Relaxed structures from a DFT study of S at the coincidence interface of Rh(111) with N-terminated WC-type TaN(0001)

They can include metastable forms and reference structures, such as a clean host or a free molecule. Learned potentials proposed many of the starting structures, and made any amorphous part.

A slab (N52Rh96STa39), relaxed in r2SCAN with the first 42 atoms held:
188
Lattice="10.7495 0 0 -5.3747 9.3093 0 0 0 33.78" pbc="T T F"
Ta 4.554 0.231 13.391
Ta 7.436 0.96 13.391
Ta -0.397 1.681 13.361
Ta 2.486 2.393 13.37
Ta 5.363 3.092 13.391
Ta 8.27 3.801 13.37
Ta 0.41 4.53 13.402
Ta 3.281 5.257 13.361
Ta 6.184 5.95 13.358
Ta -1.655 6.654 13.361
Ta 1.222 7.397 13.37
Ta 4.126 8.129 13.358
Ta -3.707 8.822 13.358
N 9.144 0.483 14.499
N 1.273 1.152 14.492
N 4.922 4.809 14.499
N -2.947 5.472 14.492
N 2.904 6.967 14.492
N 5.784 7.633 14.461
N -2.088 8.299 14.499
N 4.104 1.91 14.599
N 7.043 2.641 14.599
N -0.821 3.291 14.59
N 2.099 4.084 14.59
N -0.048 6.216 14.59
N 0.832 9.04 14.599
Rh 7.085 0.591 16.331
Rh 4.41 0.719 16.331
Rh 3.083 2.949 16.259
Rh 5.859 2.972 16.331
Rh 8.452 3.007 16.259
Rh 0.443 7.636 16.259
Rh 9.723 0.604 16.385
Rh 1.655 0.696 16.383
Rh 0.285 2.982 16.377
Rh 1.813 5.197 16.377
Rh 4.528 5.25 16.385
Rh -0.869 5.412 16.377
Rh 7.215 5.369 16.383
Rh 3.107 7.526 16.383
Rh 5.784 7.633 16.429
Rh -2.273 7.738 16.385
S -0.277 1.104 5.28
N 9.282 0.522 6.345
N 1.047 1.154 6.346
N 4.095 1.89 6.495
N 7.046 2.661 6.477
N -0.867 3.442 6.533
N 2.02 4.065 6.48
N 4.992 4.774 6.519
N -2.911 5.529 6.5
N -0.014 6.229 6.49
N 2.887 6.911 6.504
N 5.767 7.742 6.485
N -2.059 8.369 6.497
N 0.861 9.055 6.482
Ta 4.573 0.267 7.503
Ta 7.413 0.971 7.528
Ta 2.486 2.403 7.537
Ta 5.355 3.069 7.535
Ta 8.235 3.825 7.491
Ta 0.431 4.537 7.51
Ta 3.33 5.208 7.514
Ta 6.174 6.033 7.498
Ta -1.665 6.697 7.496
Ta 1.246 7.402 7.488
Ta 4.107 8.065 7.543
Ta -3.679 8.812 7.541
Ta -0.437 1.737 7.696
N 9.093 0.484 9.045
N 1.232 1.192 9.047
N 4.126 1.916 9.104
N 7.007 2.606 9.094
N -0.818 3.322 9.139
N 2.077 4.043 9.098
N 4.944 4.761 9.107
N -2.897 5.478 9.089
N 0.005 6.2 9.085
N 2.903 6.918 9.1
N 5.787 7.613 9.092
N -2.077 8.339 9.097
N 0.824 9.093 9.091
Ta 4.542 0.234 10.478
Ta 7.434 0.951 10.477
Ta -0.413 1.664 10.502
Ta 2.482 2.383 10.476
Ta 5.368 3.098 10.486
Ta 8.264 3.811 10.478
Ta 0.413 4.533 10.49
Ta 3.301 5.248 10.477
Ta 6.196 5.954 10.467
Ta -1.656 6.671 10.47
Ta 1.237 7.4 10.47
Ta 4.129 8.113 10.469
Ta -3.721 8.823 10.468
N 9.086 0.477 11.886
N 1.259 1.192 11.879
N 4.135 1.907 11.907
N 7.028 2.613 11.907
N -0.823 3.341 11.904
N 2.059 4.059 11.897
N 4.951 4.765 11.886
N -2.899 5.467 11.874
N -0.008 6.197 11.895
N 2.874 6.932 11.875
N 5.784 7.634 11.864
N -2.064 8.345 11.88
N 0.816 9.069 11.903
Rh 1.728 2.208 18.544
Rh 4.438 2.215 18.527
Rh 7.142 2.196 18.527
Rh -2.258 4.546 18.544
Rh 1.76 6.829 18.543
Rh 0.4 9.172 18.527
Rh -0.959 2.195 18.553
Rh 0.41 4.527 18.564
Rh 3.115 4.509 18.553
Rh 5.816 4.525 18.558
Rh 4.452 6.84 18.572
Rh -3.614 6.873 18.572
Rh -0.927 6.88 18.553
Rh -4.983 9.18 18.572
Rh -2.29 9.211 18.558
Rh 3.08 9.157 18.558
Rh 0.404 1.426 20.743
Rh 3.1 1.422 20.74
Rh 5.784 1.423 20.732
Rh 8.465 1.429 20.734
Rh 1.751 3.744 20.735
Rh 4.439 3.741 20.734
Rh 7.126 3.747 20.74
Rh -0.938 3.755 20.735
Rh -2.272 6.081 20.742
Rh 0.417 6.078 20.735
Rh 3.097 6.072 20.742
Rh -0.926 8.408 20.734
Rh 1.753 8.408 20.74
Rh 5.787 6.072 20.753
Rh -3.618 8.41 20.754
Rh 4.435 8.406 20.753
Rh 1.754 0.649 22.948
Rh 4.44 0.648 22.944
Rh 7.128 0.644 22.944
Rh 9.817 0.646 22.945
Rh 3.099 2.977 22.945
Rh 5.787 2.973 22.944
Rh 8.475 2.971 22.945
Rh 4.441 5.301 22.945
Rh 7.132 5.299 22.947
Rh -2.277 7.626 22.945
Rh 0.407 7.627 22.945
Rh 3.096 7.626 22.947
Rh 5.785 7.628 22.949
Rh 0.412 2.975 22.951
Rh -0.932 5.298 22.951
Rh 1.752 5.3 22.951
Rh -0.935 2.195 25.126
Rh 1.755 2.198 25.127
Rh 4.441 2.197 25.125
Rh 7.127 2.194 25.125
Rh -2.279 4.521 25.126
Rh 0.409 4.524 25.128
Rh 3.097 4.524 25.126
Rh 5.784 4.522 25.124
Rh -3.621 6.849 25.125
Rh -0.936 6.852 25.126
Rh 1.75 6.853 25.126
Rh 4.438 6.851 25.125
Rh -4.965 9.18 25.126
Rh -2.277 9.18 25.125
Rh 0.407 9.179 25.125
Rh 3.094 9.179 25.125
Rh 0.412 1.42 27.279
Rh 3.099 1.421 27.278
Rh 5.787 1.42 27.279
Rh 8.475 1.421 27.278
Rh -0.931 3.749 27.28
Rh 1.755 3.748 27.281
Rh 4.443 3.747 27.278
Rh 7.132 3.748 27.278
Rh -2.275 6.075 27.279
Rh 0.413 6.074 27.28
Rh 3.1 6.075 27.279
Rh 5.787 6.076 27.277
Rh -3.619 8.402 27.277
Rh -0.931 8.402 27.278
Rh 1.756 8.401 27.279
Rh 4.444 8.402 27.277

A slab (N52Rh96STa39), relaxed in r2SCAN with the first 42 atoms held:
188
Lattice="10.7495 0 0 -5.3747 9.3093 0 0 0 33.78" pbc="T T F"
Ta 4.554 0.231 13.391
Ta 7.436 0.96 13.391
Ta -0.397 1.681 13.361
Ta 2.486 2.393 13.37
Ta 5.363 3.092 13.391
Ta 8.27 3.801 13.37
Ta 0.41 4.53 13.402
Ta 3.281 5.257 13.361
Ta 6.184 5.95 13.358
Ta -1.655 6.654 13.361
Ta 1.222 7.397 13.37
Ta 4.126 8.129 13.358
Ta -3.707 8.822 13.358
N 9.144 0.483 14.499
N 1.273 1.152 14.492
N 4.922 4.809 14.499
N -2.947 5.472 14.492
N 2.904 6.967 14.492
N 5.784 7.633 14.461
N -2.088 8.299 14.499
N 4.104 1.91 14.599
N 7.043 2.641 14.599
N -0.821 3.291 14.59
N 2.099 4.084 14.59
N -0.048 6.216 14.59
N 0.832 9.04 14.599
Rh 7.085 0.591 16.331
Rh 4.41 0.719 16.331
Rh 3.083 2.949 16.259
Rh 5.859 2.972 16.331
Rh 8.452 3.007 16.259
Rh 0.443 7.636 16.259
Rh 9.723 0.604 16.385
Rh 1.655 0.696 16.383
Rh 0.285 2.982 16.377
Rh 1.813 5.197 16.377
Rh 4.528 5.25 16.385
Rh -0.869 5.412 16.377
Rh 7.215 5.369 16.383
Rh 3.107 7.526 16.383
Rh 5.784 7.633 16.429
Rh -2.273 7.738 16.385
S 4.117 8.116 3.422
Ta 4.127 8.111 5.597
N 9.063 0.54 6.387
N 2.841 6.857 6.382
N 5.859 7.62 6.372
N 1.205 1.144 6.52
N 4.128 1.905 6.55
N 4.932 4.813 6.521
N -2.083 8.371 6.547
N 0.872 9.063 6.528
N 7.009 2.599 6.552
N -0.82 3.284 6.561
N 2.086 4.05 6.551
N -2.951 5.5 6.555
N 0.035 6.237 6.562
Ta 4.582 0.211 7.517
Ta 7.497 0.964 7.543
Ta -0.471 1.617 7.542
Ta 2.433 2.356 7.513
Ta 5.366 3.142 7.515
Ta 3.259 5.289 7.539
Ta 6.177 6.031 7.532
Ta 1.306 7.375 7.543
Ta -3.746 8.767 7.53
Ta 8.27 3.856 7.562
Ta 0.368 4.516 7.566
Ta -1.626 6.651 7.56
N 9.054 0.608 9.114
N 1.241 1.192 9.092
N 4.132 1.903 9.108
N 7.017 2.646 9.117
N -0.836 3.366 9.135
N 2.038 4.036 9.117
N 4.95 4.762 9.093
N -2.87 5.471 9.128
N -0.027 6.178 9.135
N 2.788 6.823 9.111
N 5.915 7.596 9.102
N -2.04 8.338 9.111
N 0.819 9.069 9.1
Ta 4.127 8.114 10.338
Ta 4.547 0.236 10.491
Ta 7.439 0.963 10.488
Ta -0.422 1.675 10.481
Ta 2.479 2.38 10.486
Ta 5.366 3.098 10.491
Ta 8.261 3.817 10.504
Ta 0.404 4.524 10.514
Ta 3.287 5.244 10.479
Ta 6.205 5.962 10.473
Ta -1.651 6.673 10.5
Ta 1.23 7.385 10.485
Ta -3.712 8.818 10.471
N 5.772 7.638 11.847
N 9.091 0.469 11.868
N 1.256 1.194 11.884
N 4.136 1.909 11.912
N 7.02 2.613 11.919
N -0.825 3.331 11.913
N 2.064 4.057 11.908
N 4.95 4.763 11.892
N -2.905 5.47 11.891
N -0.006 6.194 11.914
N 2.885 6.935 11.86
N -2.063 8.353 11.893
N 0.817 9.07 11.918
Rh 1.729 2.211 18.543
Rh 4.439 2.218 18.526
Rh 7.143 2.199 18.527
Rh -2.257 4.549 18.543
Rh 1.76 6.832 18.543
Rh 0.4 9.175 18.526
Rh -0.958 2.197 18.552
Rh 0.411 4.531 18.565
Rh 3.116 4.513 18.553
Rh 5.816 4.529 18.558
Rh 4.453 6.843 18.572
Rh -3.614 6.876 18.572
Rh -0.927 6.883 18.553
Rh -4.983 9.183 18.572
Rh -2.29 9.214 18.558
Rh 3.08 9.16 18.558
Rh 0.405 1.432 20.742
Rh 3.101 1.428 20.74
Rh 5.785 1.428 20.732
Rh 8.466 1.434 20.733
Rh 1.752 3.749 20.736
Rh 4.44 3.747 20.733
Rh -0.937 3.761 20.735
Rh 7.127 3.753 20.74
Rh -2.271 6.086 20.742
Rh 0.417 6.083 20.736
Rh 3.098 6.077 20.742
Rh -0.925 8.413 20.734
Rh 1.754 8.413 20.74
Rh 5.788 6.077 20.753
Rh -3.617 8.415 20.753
Rh 4.436 8.411 20.753
Rh 1.755 0.657 22.947
Rh 4.442 0.655 22.944
Rh 7.129 0.652 22.944
Rh 9.819 0.654 22.945
Rh 3.1 2.984 22.945
Rh 5.789 2.981 22.944
Rh 8.477 2.979 22.945
Rh 4.442 5.309 22.945
Rh 7.134 5.307 22.947
Rh -2.275 7.634 22.945
Rh 0.409 7.634 22.945
Rh 3.097 7.633 22.946
Rh 5.787 7.636 22.949
Rh 0.413 2.983 22.951
Rh -0.93 5.306 22.951
Rh 1.753 5.308 22.951
Rh -0.934 2.204 25.126
Rh 1.756 2.207 25.127
Rh 4.443 2.206 25.125
Rh 7.129 2.203 25.125
Rh -2.277 4.529 25.126
Rh 0.41 4.533 25.128
Rh 3.099 4.533 25.126
Rh 5.785 4.531 25.124
Rh -3.62 6.858 25.125
Rh -0.934 6.86 25.126
Rh 1.752 6.861 25.126
Rh 4.44 6.86 25.125
Rh -4.963 9.189 25.125
Rh -2.276 9.188 25.124
Rh 0.408 9.188 25.125
Rh 3.096 9.188 25.124
Rh 0.414 1.429 27.279
Rh 3.1 1.43 27.278
Rh 5.789 1.429 27.279
Rh 8.476 1.429 27.278
Rh -0.93 3.758 27.28
Rh 1.757 3.756 27.281
Rh 4.444 3.756 27.278
Rh 7.133 3.757 27.279
Rh -2.273 6.084 27.279
Rh 0.415 6.083 27.28
Rh 3.102 6.084 27.279
Rh 5.789 6.085 27.277
Rh -3.618 8.41 27.277
Rh -0.929 8.41 27.278
Rh 1.758 8.41 27.278
Rh 4.446 8.411 27.277
